Relaxed point defects in GaLiHgS3 (Cc)

Each is one defect in a periodic cell, named by the atoms that it adds and removes. Nearby atoms may have rearranged, and its site needn't be the most stable one. Unless it was free, the lattice is the bulk crystal's, which may come from another functional.

S in place of one Ga atom (Ga11Hg12Li12S37, charge +2, atomic moments summing to 0.7 μB), loosely relaxed in r2SCAN:
72
Lattice="-11.9037 0 -0.0034 -5.9519 -10.3158 -0.0017 -0.0411 0 12.8282" pbc="T T T"
Li -7.911 -1.185 0.043
S -11.849 -0.886 2.184
S -12.114 -7.839 2.268
S -6 -4.48 2.283
S -7.696 -8.364 2.355
S -16.262 -8.182 2.401
S -13.647 -4.515 2.354
S -7.785 -1.187 2.422
S -9.974 -4.842 2.545
S -4.071 -1.365 2.524
S -5.986 -9.23 2.934
Li -14.009 -9.223 3.164
Li -7.817 -5.865 3.169
Ga -11.95 -5.728 3.207
Ga -6.028 -2.355 3.164
Li -1.876 -2.209 3.195
Hg -10.472 -9.403 3.386
Hg -9.663 -2.486 3.407
Hg -3.792 -5.209 3.471
S -13.703 -9.159 5.54
S -12.016 -5.818 5.508
S -7.789 -5.695 5.549
S -6.025 -2.414 5.484
S -1.826 -2.275 5.577
S -6.113 -9.264 5.781
S -10.064 -8.987 5.797
S -4.099 -5.626 5.864
S -10.041 -2.114 5.858
Hg -15.801 -8.237 6.44
Ga -12.008 -7.954 6.38
Li -8.007 -7.887 6.431
Li -13.892 -4.515 6.447
Ga -6.045 -4.547 6.352
Ga -12.012 -1.137 6.442
Li -7.894 -1.09 6.42
Hg -9.844 -4.633 6.487
Hg -3.877 -1.211 6.505
S -12.049 -7.881 8.698
S -6.104 -4.435 8.678
S -7.819 -8.02 8.806
S -13.745 -4.553 8.822
S -7.803 -1.137 8.81
S -12.032 -1.042 8.756
S -15.969 -8.186 8.999
S -10.02 -4.792 9.023
S -4.087 -1.309 9.031
Ga -6.046 -9.187 9.5
Hg -3.972 -5.653 9.512
Hg -9.924 -9.119 9.616
Ga -12.007 -5.746 9.552
Hg -9.868 -2.299 9.581
Ga -6.058 -2.306 9.559
Li -13.865 -9.227 9.666
Li -7.901 -5.782 9.684
Li -1.987 -2.332 9.696
S -6.049 -9.253 11.832
S -12.046 -5.858 11.885
S -6.076 -2.418 11.897
S -13.713 -9.248 12.076
S -7.793 -5.736 12.082
S -4.085 -5.511 12.14
S -1.849 -2.278 12.088
S -10.041 -8.962 12.215
S -10.046 -2.134 12.17
Hg -15.758 -7.961 12.478
Ga -11.971 -1.071 12.606
Li -7.895 -8 12.732
Ga -11.996 -7.977 12.752
Li -13.884 -4.551 12.801
Hg -9.917 -4.609 12.783
Ga -6.034 -4.549 12.768
Hg -3.969 -1.125 12.758

Li in place of one S atom (Ga12Hg12Li13S35, charge +1), relaxed in r2SCAN:
72
Lattice="-11.9037 0 -0.0034 -5.9519 -10.3158 -0.0017 -0.0411 0 12.8282" pbc="T T T"
Hg -15.944 -7.839 -0.002
Li -13.876 -4.482 -0.003
Li -7.901 -7.957 0.131
Li -7.905 -1.132 0.152
Li -13.904 -9.128 2.017
S -11.938 -7.811 2.262
S -6.036 -4.412 2.26
S -11.977 -0.92 2.291
S -13.739 -4.502 2.379
S -15.955 -8.056 2.575
S -7.782 -8.052 2.554
S -10.006 -4.787 2.577
S -4.082 -1.274 2.567
S -7.842 -1.107 2.653
Ga -12.016 -5.695 3.127
Ga -5.931 -9.125 3.241
Li -7.858 -5.75 3.229
Hg -10.072 -2.369 3.166
Ga -5.994 -2.313 3.154
Li -1.942 -2.239 3.205
Hg -9.908 -9.142 3.321
Hg -3.895 -5.559 3.356
Li -8.035 -0.786 5.073
S -12.145 -5.787 5.47
S -6.048 -2.41 5.504
S -5.679 -9.182 5.555
S -7.772 -5.669 5.62
S -1.795 -2.051 5.596
S -10.423 -8.969 5.815
S -9.989 -2.156 5.796
S -4.013 -5.604 5.861
Hg -14.963 -8.39 6.205
Li -7.873 -7.983 6.341
Ga -12.381 -7.92 6.417
Hg -10.002 -4.825 6.423
Ga -5.926 -4.599 6.351
Li -13.931 -4.323 6.41
Ga -11.879 -0.996 6.394
Hg -3.909 -1.072 6.514
Li -8.018 -2.748 7.143
S -7.787 -7.995 8.743
S -6.113 -4.358 8.677
S -12.008 -0.965 8.712
S -12.108 -7.824 8.755
S -13.78 -4.488 8.809
S -7.805 -1.083 8.789
S -15.952 -8.222 8.889
S -10.044 -4.697 8.99
S -4.082 -1.24 9.049
Ga -6.013 -9.124 9.535
Hg -3.924 -5.8 9.463
Hg -9.903 -9.019 9.578
Li -7.92 -5.761 9.644
Ga -12.037 -5.666 9.552
Ga -6.04 -2.229 9.601
Li -1.972 -2.258 9.678
Hg -9.915 -2.171 9.705
Li -13.936 -9.176 9.834
S -6.086 -9.224 11.886
S -12.048 -5.778 11.885
S -6.094 -2.344 11.926
S -7.78 -5.723 12.052
S -4.103 -5.447 12.074
S -1.833 -2.22 12.064
S -10.048 -8.92 12.163
S -10.044 -2.087 12.25
S -13.797 -9.131 12.268
Ga -6.038 -4.498 12.747
Ga -11.968 -7.902 12.758
Hg -9.878 -4.609 12.802
Hg -3.919 -1.073 12.82
Ga -11.987 -1.033 12.776

Li in place of one S atom (Ga12Hg12Li13S35, charge +3), loosely relaxed in r2SCAN:
72
Lattice="-11.9037 0 -0.0034 -5.9519 -10.3158 -0.0017 -0.0411 0 12.8282" pbc="T T T"
Hg -15.989 -7.956 0.027
Li -7.898 -7.966 0.003
Li -13.841 -4.566 0.087
Li -7.882 -1.177 0.144
Li -13.943 -9.171 1.812
S -11.915 -7.89 2.309
S -6.063 -4.456 2.277
S -12.019 -0.977 2.272
S -7.606 -7.878 2.394
S -13.717 -4.588 2.467
S -9.992 -4.754 2.58
S -4.088 -1.292 2.606
S -15.891 -8.186 2.666
S -7.764 -1.07 2.66
Hg -9.587 -9.133 2.866
Ga -5.94 -9.189 3.137
Ga -11.944 -5.735 3.164
Hg -3.932 -5.678 3.193
Ga -6.011 -2.39 3.17
Hg -9.997 -2.299 3.187
Li -1.951 -2.306 3.225
Li -7.903 -5.683 3.344
Li -12.127 -9.892 3.898
S -6.203 -9.369 5.458
S -12.047 -5.804 5.518
S -6.024 -2.455 5.506
S -10.399 -9.236 5.594
S -1.818 -2.349 5.611
S -7.85 -5.778 5.715
S -4.14 -5.57 5.779
S -10.057 -2.074 5.758
Li -8.14 -8.145 6.322
Ga -6.088 -4.569 6.405
Ga -12.012 -1.166 6.429
Li -13.935 -4.574 6.496
Hg -9.831 -4.465 6.534
Li -7.937 -1.461 6.549
Hg -4.686 -7.815 6.629
Ga -11.488 -7.638 6.594
Hg -3.831 -1.41 6.646
S -7.797 -8.074 8.729
S -11.961 -7.851 8.75
S -6.088 -4.432 8.723
S -12.026 -1.044 8.729
S -13.777 -4.597 8.845
S -7.809 -1.11 8.846
S -15.996 -8.207 8.999
S -10.042 -4.725 9.055
S -4.097 -1.308 9.103
Ga -6.058 -9.224 9.578
Li -7.923 -5.81 9.599
Ga -12.007 -5.685 9.634
Ga -6.077 -2.303 9.61
Li -13.882 -9.228 9.747
Hg -3.971 -5.666 9.678
Li -1.971 -2.36 9.688
Hg -9.888 -2.233 9.716
Hg -9.787 -9.137 9.756
S -6.11 -9.304 11.897
S -12.03 -5.844 11.947
S -6.1 -2.413 11.938
S -7.791 -5.752 11.991
S -1.813 -2.344 12.064
S -13.808 -9.165 12.202
S -4.101 -5.526 12.227
S -10.05 -9.044 12.268
S -10.028 -2.12 12.267
Ga -11.975 -7.975 12.754
Hg -9.845 -4.629 12.82
Ga -6.076 -4.56 12.758
Hg -3.914 -1.279 12.811
Ga -11.99 -1.127 12.772

Li in place of one S atom (Ga12Hg12Li13S35, charge -1), loosely relaxed in r2SCAN:
72
Lattice="-11.9037 0 -0.0034 -5.9519 -10.3158 -0.0017 -0.0411 0 12.8282" pbc="T T T"
Li -7.891 -7.929 0.213
Hg -3.668 -1.45 0.51
S -12.123 -7.756 2.241
S -13.882 -4.479 2.182
S -6.132 -4.467 2.219
S -12.069 -0.999 2.2
S -7.8 -1.172 2.311
S -16.074 -8.191 2.498
S -10.101 -4.71 2.515
S -8.035 -8.149 2.669
S -4.195 -1.169 2.811
Ga -12.139 -5.619 3.011
Li -13.885 -9.206 3.096
Hg -3.973 -5.676 3.122
Hg -9.917 -2.214 3.122
Ga -6.119 -9.184 3.151
Li -7.979 -5.8 3.196
Ga -6.081 -2.348 3.181
Li -2.047 -2.312 3.213
Hg -9.899 -8.343 4.545
S -12.238 -5.554 5.346
S -5.899 -9.387 5.463
S -13.606 -9.163 5.479
S -5.998 -2.467 5.47
S -1.52 -2.515 5.515
S -7.853 -5.822 5.619
S -4.179 -5.631 5.7
S -9.797 -2.099 5.719
Hg -3.151 -0.473 5.78
Ga -11.916 -7.733 5.962
Hg -15.655 -8.078 6.323
Hg -9.967 -4.586 6.263
Ga -6.11 -4.557 6.285
Ga -11.8 -1.241 6.278
Li -7.718 -1.078 6.432
Li -14.107 -4.52 6.474
Li -7.506 -7.986 6.561
Li -9.978 -9.251 7.741
S -11.911 -7.881 8.358
S -6.123 -4.502 8.644
S -12.004 -1.075 8.615
S -4.188 -1.312 8.74
S -13.805 -4.665 8.813
S -7.825 -1.172 8.836
S -16.05 -8.25 8.896
S -8.017 -8.253 8.865
S -10.041 -4.769 8.863
Ga -11.968 -5.836 9.394
Li -2.048 -2.343 9.412
Ga -6.113 -9.249 9.485
Li -13.802 -9.145 9.453
Ga -6.069 -2.375 9.532
Li -7.991 -5.912 9.553
Hg -4.029 -5.784 9.586
Hg -9.92 -2.324 9.593
Hg -9.979 -9.965 10.45
S -12.02 -5.861 11.749
S -6.101 -9.269 11.848
S -13.709 -9.152 11.898
S -5.992 -2.434 11.855
S -1.895 -2.187 11.865
S -7.824 -5.771 11.976
S -4.151 -5.603 12.145
S -10.074 -2.13 12.154
S -10.05 -8.963 12.549
Li -13.918 -4.528 12.599
Ga -6.089 -4.557 12.714
Ga -12.003 -1.088 12.703
Li -7.898 -1.117 12.742
Hg -15.803 -8.112 12.776
Ga -12.069 -7.911 12.808
Hg -9.913 -4.652 12.797

Li in place of one S atom (Ga12Hg12Li13S35, charge -3), relaxed in r2SCAN:
72
Lattice="-11.9037 0 -0.0034 -5.9519 -10.3158 -0.0017 -0.0411 0 12.8282" pbc="T T T"
Hg -15.815 -8.09 0.108
Hg -9.908 -4.635 0.07
Hg -3.972 -1.013 0.237
S -7.526 -7.966 2.176
S -12.184 -7.789 2.159
S -13.886 -4.498 2.324
S -6.128 -4.54 2.271
S -7.844 -1.274 2.334
S -12.01 -1.014 2.25
S -15.808 -8.28 2.65
S -10.09 -4.784 2.591
S -4.207 -1.201 2.677
Ga -5.963 -9.164 3.088
Ga -12.141 -5.704 3.096
Ga -6.05 -2.388 3.132
Li -13.657 -9.364 3.225
Hg -3.965 -5.723 3.235
Hg -9.939 -2.292 3.248
Li -2.077 -2.251 3.23
Li -7.978 -5.922 3.276
Hg -9.809 -8.475 3.891
S -12.214 -5.825 5.368
S -6.025 -2.527 5.437
S -5.976 -9.345 5.459
S -1.684 -2.477 5.537
S -13.282 -9.373 5.584
S -7.852 -5.905 5.715
S -4.219 -5.79 5.825
S -9.924 -2.155 5.816
Hg -15.416 -8.4 6.073
Hg -3.651 -0.401 6.091
Hg -10.122 -4.719 6.244
Ga -11.285 -8.082 6.296
Ga -6.123 -4.569 6.304
Ga -11.967 -1.239 6.276
Li -8.678 -8.249 6.389
Li -14.001 -4.6 6.44
Li -7.772 -1.209 6.473
Li -6.164 -7.378 7.141
S -12.066 -1.089 8.643
S -6.196 -4.512 8.668
S -16.197 -8.198 8.761
S -7.957 -8.168 8.761
S -12.351 -7.837 8.819
S -10.173 -4.847 8.906
S -13.882 -4.548 8.858
S -4.213 -1.418 8.946
S -7.897 -1.215 8.884
Hg -10.457 -9.332 9.527
Ga -6.165 -9.285 9.513
Li -14.107 -9.214 9.624
Li -8.071 -5.872 9.553
Ga -12.141 -5.773 9.612
Hg -4.028 -5.763 9.587
Hg -9.987 -2.415 9.58
Ga -6.102 -2.372 9.609
Li -2.105 -2.267 9.633
S -6.084 -9.31 11.835
S -12.139 -5.768 11.925
S -7.903 -5.728 11.947
S -6.118 -2.473 11.937
S -13.83 -9.202 11.991
S -1.983 -2.196 12.031
S -10.167 -8.936 12.099
S -4.211 -5.64 12.167
S -10.141 -2.155 12.158
Li -7.991 -8.013 12.711
Ga -12.115 -7.935 12.744
Ga -6.145 -4.608 12.775
Li -14.052 -4.482 12.78
Li -8.006 -1.156 12.789
Ga -12.07 -1.122 12.751

Li in place of one S atom (Ga12Hg12Li13S35, charge -2, atomic moments summing to 0.7 μB), relaxed in r2SCAN:
72
Lattice="-11.9037 0 -0.0034 -5.9519 -10.3158 -0.0017 -0.0411 0 12.8282" pbc="T T T"
Hg -9.906 -4.643 0.038
Hg -15.799 -8.101 0.051
Hg -3.948 -1.072 0.276
S -12.196 -7.794 2.152
S -7.756 -8.065 2.332
S -13.878 -4.491 2.33
S -6.11 -4.508 2.277
S -7.852 -1.264 2.321
S -12.039 -1.021 2.274
S -15.933 -8.254 2.609
S -10.092 -4.79 2.58
S -4.216 -1.141 2.723
Li -13.774 -9.332 3.136
Ga -6.044 -9.187 3.135
Ga -12.136 -5.699 3.076
Ga -6.057 -2.353 3.148
Hg -3.962 -5.71 3.221
Hg -9.943 -2.291 3.223
Li -7.946 -5.861 3.255
Li -2.101 -2.246 3.261
Hg -9.903 -8.446 3.913
S -12.214 -5.816 5.376
S -13.398 -9.38 5.507
S -6.035 -9.336 5.496
S -6.046 -2.52 5.452
S -1.784 -2.414 5.592
S -7.865 -5.916 5.708
S -4.228 -5.766 5.815
S -9.972 -2.147 5.795
Ga -11.492 -8.082 6.027
Hg -15.488 -8.333 6.104
Hg -3.753 -0.376 6.205
Hg -10.089 -4.691 6.282
Ga -6.141 -4.566 6.319
Ga -12.005 -1.241 6.303
Li -8.582 -8.287 6.408
Li -14.033 -4.572 6.432
Li -7.81 -1.232 6.471
Li -6.148 -7.346 7.193
S -12.089 -7.871 8.605
S -6.18 -4.524 8.678
S -12.056 -1.09 8.669
S -16.152 -8.207 8.784
S -7.919 -8.157 8.776
S -13.83 -4.618 8.825
S -10.111 -4.81 8.908
S -7.852 -1.209 8.868
S -4.156 -1.475 8.97
Ga -6.131 -9.287 9.538
Li -13.961 -9.179 9.507
Ga -12.059 -5.815 9.536
Hg -10.303 -9.388 9.597
Li -8.043 -5.87 9.604
Hg -4.008 -5.749 9.605
Hg -9.957 -2.361 9.601
Ga -6.075 -2.378 9.614
Li -2.055 -2.345 9.646
S -6.099 -9.312 11.865
S -13.807 -9.176 11.918
S -12.103 -5.812 11.861
S -6.112 -2.466 11.941
S -7.877 -5.76 11.998
S -1.974 -2.218 12.044
S -10.145 -8.973 12.13
S -4.191 -5.625 12.172
S -10.137 -2.152 12.177
Ga -12.09 -7.95 12.727
Li -8.011 -8.024 12.793
Ga -6.127 -4.594 12.778
Li -14.007 -4.511 12.768
Ga -12.073 -1.132 12.77
Li -7.998 -1.131 12.765

Li in place of one Ga atom (Ga11Hg12Li13S36, charge -2), relaxed in r2SCAN:
72
Lattice="-11.9037 0 -0.0034 -5.9519 -10.3158 -0.0017 -0.0411 0 12.8282" pbc="T T T"
Li -13.857 -4.542 0.016
Li -7.907 -1.089 0.016
Hg -9.774 -4.646 0.1
Hg -3.834 -1.198 0.105
Hg -15.764 -8.119 0.199
S -12.035 -7.854 2.247
S -12.103 -1.011 2.204
S -7.803 -7.892 2.29
S -6.005 -4.443 2.267
S -13.725 -4.519 2.413
S -7.824 -1.165 2.412
S -15.905 -8.23 2.638
S -10.01 -4.711 2.626
S -4.102 -1.261 2.63
Hg -9.736 -8.983 3.141
Ga -11.979 -5.727 3.118
Ga -6.05 -2.315 3.128
Hg -10.088 -2.123 3.122
Li -13.831 -9.193 3.225
Li -6.086 -9.156 3.16
Li -7.892 -5.777 3.21
Hg -3.828 -5.847 3.159
Li -1.946 -2.273 3.246
S -11.994 -5.849 5.465
S -6.065 -2.432 5.472
S -6.131 -9.306 5.568
S -13.756 -9.152 5.639
S -7.767 -5.758 5.638
S -1.808 -2.318 5.663
S -10.06 -8.993 5.755
S -4.072 -5.58 5.777
S -10.055 -2.089 5.754
Ga -11.994 -7.987 6.338
Ga -6.002 -4.57 6.337
Hg -3.899 -1.147 6.345
Hg -15.975 -8.128 6.35
Li -13.879 -4.579 6.425
Hg -9.832 -4.54 6.355
Ga -11.989 -1.056 6.395
Li -7.932 -1.109 6.401
Li -7.926 -8.028 6.481
S -12.014 -7.884 8.678
S -6.048 -4.45 8.681
S -12.015 -1.042 8.733
S -13.767 -4.624 8.817
S -7.816 -1.186 8.806
S -7.81 -8.057 8.868
S -10.039 -4.773 8.949
S -4.101 -1.324 8.945
S -15.991 -8.223 8.975
Li -13.874 -9.218 9.587
Ga -6.032 -9.219 9.605
Ga -11.989 -5.756 9.564
Li -7.915 -5.768 9.588
Ga -6.041 -2.321 9.564
Li -1.994 -2.345 9.584
Hg -9.921 -9.172 9.651
Hg -3.962 -5.764 9.66
Hg -9.912 -2.3 9.666
S -6.05 -9.33 11.904
S -11.995 -5.848 11.892
S -6.057 -2.41 11.893
S -13.746 -9.161 11.968
S -7.77 -5.708 11.967
S -1.868 -2.315 11.954
S -10.067 -9.023 12.193
S -4.096 -5.597 12.204
S -10.057 -2.161 12.202
Ga -12.01 -7.995 12.758
Li -7.947 -7.973 12.821
Ga -6.026 -4.553 12.772
Ga -12.025 -1.165 12.798

Li in place of one Ga atom (Ga11Hg12Li13S36, charge -1, atomic moments summing to 0.7 μB), relaxed in r2SCAN:
72
Lattice="-11.9037 0 -0.0034 -5.9519 -10.3158 -0.0017 -0.0411 0 12.8282" pbc="T T T"
Li -13.845 -4.545 -0.002
Li -7.892 -1.106 0.007
Hg -15.77 -8.116 0.114
Hg -9.792 -4.631 0.076
Hg -3.834 -1.213 0.094
S -12.064 -1.053 2.193
S -12.041 -7.87 2.276
S -7.861 -7.891 2.258
S -6.014 -4.413 2.262
S -13.733 -4.539 2.401
S -7.82 -1.153 2.402
S -16.004 -8.144 2.574
S -10.026 -4.725 2.611
S -4.084 -1.244 2.625
Ga -11.988 -5.729 3.138
Ga -6.041 -2.283 3.138
Li -6.162 -9.259 3.194
Li -13.905 -9.207 3.225
Hg -9.794 -8.985 3.239
Hg -3.891 -5.756 3.171
Li -7.908 -5.739 3.207
Li -1.952 -2.285 3.246
Hg -10.042 -2.147 3.152
S -11.996 -5.843 5.472
S -6.066 -2.424 5.473
S -6.121 -9.3 5.565
S -13.758 -9.152 5.62
S -7.768 -5.759 5.621
S -1.804 -2.314 5.646
S -10.06 -9.005 5.787
S -4.076 -5.577 5.767
S -10.048 -2.095 5.76
Ga -12.005 -7.978 6.345
Ga -6.008 -4.568 6.335
Hg -15.956 -8.119 6.372
Li -13.877 -4.571 6.431
Hg -9.827 -4.547 6.371
Hg -3.899 -1.189 6.376
Ga -11.985 -1.061 6.39
Li -7.932 -1.103 6.414
Li -7.914 -8.012 6.506
S -12.014 -7.894 8.683
S -6.048 -4.451 8.676
S -12.012 -1.043 8.724
S -13.762 -4.625 8.818
S -7.812 -1.18 8.809
S -7.805 -8.053 8.889
S -15.983 -8.221 8.979
S -10.031 -4.785 8.956
S -4.091 -1.32 8.961
Li -13.87 -9.224 9.603
Ga -6.022 -9.226 9.589
Ga -11.987 -5.762 9.56
Li -7.906 -5.764 9.606
Hg -9.908 -2.31 9.64
Ga -6.039 -2.319 9.554
Li -1.984 -2.347 9.582
Hg -9.917 -9.172 9.662
Hg -3.96 -5.755 9.651
S -6.016 -9.35 11.896
S -11.993 -5.85 11.894
S -6.045 -2.404 11.887
S -13.726 -9.166 11.994
S -7.765 -5.706 11.995
S -1.859 -2.313 11.955
S -10.049 -9.017 12.226
S -4.088 -5.587 12.198
S -10.033 -2.164 12.183
Li -7.884 -7.988 12.74
Ga -11.994 -7.985 12.773
Ga -6.013 -4.54 12.76
Ga -11.999 -1.193 12.785

Hg in place of one S atom (Ga12Hg13Li12S35, charge +2), relaxed in r2SCAN:
72
Lattice="-11.9037 0 -0.0034 -5.9519 -10.3158 -0.0017 -0.0411 0 12.8282" pbc="T T T"
Li -7.909 -7.991 0.036
Li -13.826 -4.541 0.029
Li -7.884 -1.202 0.169
Li -13.858 -9.179 1.843
S -11.905 -7.86 2.271
S -6.094 -4.397 2.3
S -11.991 -0.993 2.289
S -7.713 -7.994 2.424
S -13.73 -4.579 2.411
S -9.995 -4.766 2.56
S -4.042 -1.33 2.566
S -15.88 -8.194 2.722
S -7.806 -1.049 2.684
Ga -11.964 -5.728 3.132
Hg -9.777 -9.184 3.167
Ga -5.98 -9.191 3.16
Hg -3.972 -5.615 3.163
Hg -9.957 -2.333 3.177
Ga -5.992 -2.277 3.197
Li -1.932 -2.321 3.234
Li -7.892 -5.754 3.274
Hg -13.916 -8.994 4.949
S -6.15 -9.349 5.499
S -11.991 -5.84 5.474
S -5.991 -2.433 5.521
S -1.786 -2.34 5.625
S -10.111 -9.126 5.74
S -7.772 -5.75 5.655
S -4.082 -5.564 5.769
S -10.021 -2.087 5.77
Li -8.043 -8.016 6.432
Ga -11.871 -7.918 6.367
Li -13.865 -4.579 6.449
Ga -6.033 -4.553 6.392
Hg -9.817 -4.545 6.447
Ga -11.976 -1.162 6.429
Li -7.893 -1.396 6.53
Hg -16.419 -7.843 6.638
Hg -3.832 -1.296 6.552
S -12.058 -7.918 8.654
S -6.075 -4.446 8.718
S -12.005 -1.033 8.736
S -7.78 -8.043 8.809
S -13.777 -4.606 8.814
S -7.81 -1.144 8.855
S -15.967 -8.213 9.047
S -10.039 -4.781 8.989
S -4.077 -1.334 9.061
Ga -12.01 -5.757 9.533
Ga -6.048 -9.216 9.602
Hg -9.881 -9.143 9.608
Li -7.92 -5.79 9.646
Ga -6.053 -2.313 9.6
Hg -3.96 -5.656 9.695
Li -1.949 -2.359 9.663
Hg -9.894 -2.307 9.683
Li -13.857 -9.259 9.772
S -6.072 -9.297 11.931
S -12.035 -5.857 11.864
S -6.077 -2.409 11.933
S -7.782 -5.754 12.035
S -1.811 -2.306 12.041
S -13.764 -9.188 12.223
S -10.039 -9.018 12.171
S -10.025 -2.129 12.244
S -4.103 -5.529 12.253
Hg -15.935 -7.976 12.81
Ga -11.93 -7.953 12.756
Hg -9.876 -4.64 12.8
Ga -6.077 -4.538 12.794
Hg -3.901 -1.195 12.821
Ga -11.979 -1.13 12.789

Hg in place of one S atom (Ga12Hg13Li12S35, charge -2), loosely relaxed in r2SCAN:
72
Lattice="-11.9037 0 -0.0034 -5.9519 -10.3158 -0.0017 -0.0411 0 12.8282" pbc="T T T"
Hg -15.859 -8.04 0.043
Li -13.976 -4.478 0.013
Li -7.928 -1.121 0.047
Hg -9.88 -4.606 0.107
Hg -3.933 -0.963 0.262
S -7.383 -7.881 2.115
S -11.896 -1.008 2.237
S -11.942 -7.87 2.261
S -6.066 -4.455 2.305
S -13.801 -4.61 2.375
S -7.716 -1.171 2.418
S -15.745 -8.245 2.599
S -10.046 -4.76 2.648
S -4.044 -1.223 2.719
Ga -5.869 -9.163 3.027
Ga -12.049 -5.777 3.126
Li -1.918 -2.327 3.106
Li -7.881 -5.821 3.217
Hg -3.987 -5.751 3.21
Ga -5.941 -2.32 3.206
Li -13.651 -9.242 3.275
Hg -9.791 -2.271 3.261
Hg -9.446 -8.475 3.841
S -6.006 -9.425 5.376
S -13.081 -2.748 5.371
S -12.089 -5.813 5.49
S -5.951 -2.423 5.504
S -7.786 -5.779 5.628
S -13.855 -9.111 5.668
S -4.134 -5.559 5.801
S -9.691 -2.152 5.845
Hg -2.986 -1.214 6.021
Hg -10.337 -9.366 6.338
Li -7.773 -8.064 6.341
Ga -11.702 -1.245 6.274
Hg -15.957 -8.037 6.406
Hg -9.926 -4.692 6.385
Ga -6.082 -4.504 6.355
Li -13.932 -4.608 6.532
Li -7.673 -1.033 6.521
Ga -12.209 -7.846 6.551
S -12.035 -1.049 8.595
S -6.237 -4.473 8.706
S -7.999 -8.146 8.759
S -12.374 -7.751 8.907
S -13.909 -4.484 8.909
S -7.826 -1.144 8.918
S -16.134 -8.176 8.968
S -10.176 -4.781 8.985
S -4.168 -1.469 9.003
Hg -10.274 -9.348 9.511
Ga -6.175 -9.225 9.486
Li -8.068 -5.862 9.588
Hg -4.113 -5.678 9.616
Hg -9.925 -2.31 9.599
Li -14.076 -9.22 9.739
Ga -12.163 -5.651 9.691
Ga -6.083 -2.357 9.672
Li -2.055 -2.23 9.721
S -6.092 -9.318 11.817
S -12.119 -5.755 11.995
S -7.873 -5.689 11.986
S -6.101 -2.422 11.991
S -13.801 -9.173 12.083
S -10.154 -8.929 12.091
S -1.939 -2.206 12.095
S -4.187 -5.578 12.199
S -10.079 -2.138 12.173
Li -7.982 -8.001 12.68
Ga -12.015 -1.118 12.747
Ga -12.074 -7.932 12.813
Ga -6.119 -4.555 12.809

Hg in place of one S atom (Ga12Hg13Li12S35, charge -4), loosely relaxed in r2SCAN:
72
Lattice="-11.9037 0 -0.0034 -5.9519 -10.3158 -0.0017 -0.0411 0 12.8282" pbc="T T T"
Hg -16.052 -7.847 0.039
Ga -5.986 -4.476 0.002
Li -7.996 -7.813 0.054
Li -13.911 -4.587 0.061
Hg -3.851 -1.041 0.112
Hg -9.808 -4.136 0.447
Li -13.886 -9.595 1.786
S -7.725 -1.684 1.772
S -12.147 -1.005 2.165
S -11.926 -7.939 2.251
S -5.858 -4.518 2.313
S -7.736 -7.945 2.421
S -13.774 -4.752 2.435
S -15.977 -8.298 2.528
S -4.013 -1.279 2.636
S -10.087 -4.668 2.821
Ga -6.021 -2.297 3.013
Ga -6.073 -9.28 3.157
Ga -11.963 -5.823 3.244
Li -7.9 -5.656 3.21
Li -1.903 -2.453 3.191
Hg -9.808 -9.037 3.349
Hg -3.884 -5.889 3.466
Hg -9.715 -1.535 3.919
Hg -13.481 -9.826 4.405
S -6.101 -2.282 5.398
S -6.061 -9.409 5.451
S -12.081 -6.191 5.511
S -7.808 -5.654 5.614
S -1.697 -2.471 5.598
S -9.778 -8.998 5.859
S -4.15 -5.432 5.901
Hg -15.125 -8.172 6.207
Hg -3.727 -1.159 6.216
Ga -6.082 -4.408 6.299
Ga -12.168 -8.747 6.54
Li -7.713 -7.92 6.463
Hg -10.101 -4.923 6.457
Li -13.798 -4.712 6.478
Ga -12.004 -1.128 6.454
Li -7.935 -1.106 6.629
S -10.068 -2.284 6.74
S -6.099 -4.346 8.659
S -0.524 -0.82 8.753
S -7.855 -7.804 8.887
S -13.734 -4.606 8.902
S -4.011 -1.273 8.878
S -12.119 -7.903 8.956
S -7.726 -1.037 9.029
S -16.056 -8.27 9.054
S -10.044 -4.953 9.088
Hg -3.991 -5.815 9.361
Hg -10.13 -2.33 9.365
Hg -9.948 -9.085 9.494
Ga -5.935 -2.231 9.532
Ga -6.162 -9.068 9.592
Li -2.066 -2.364 9.703
Li -13.948 -9.144 9.845
Ga -12.002 -5.805 9.752
Li -7.9 -5.611 9.804
S -5.89 -2.385 11.842
S -6.245 -9.203 11.923
S -10.179 -1.994 11.959
S -11.985 -5.734 12.061
S -4.151 -5.497 12.055
S -1.913 -2.315 12.058
S -13.818 -9.033 12.223
S -10.047 -8.939 12.153
S -7.906 -5.498 12.187
Li -7.893 -1.148 12.281
Ga -12.104 -1.036 12.736
Ga -11.947 -7.88 12.778
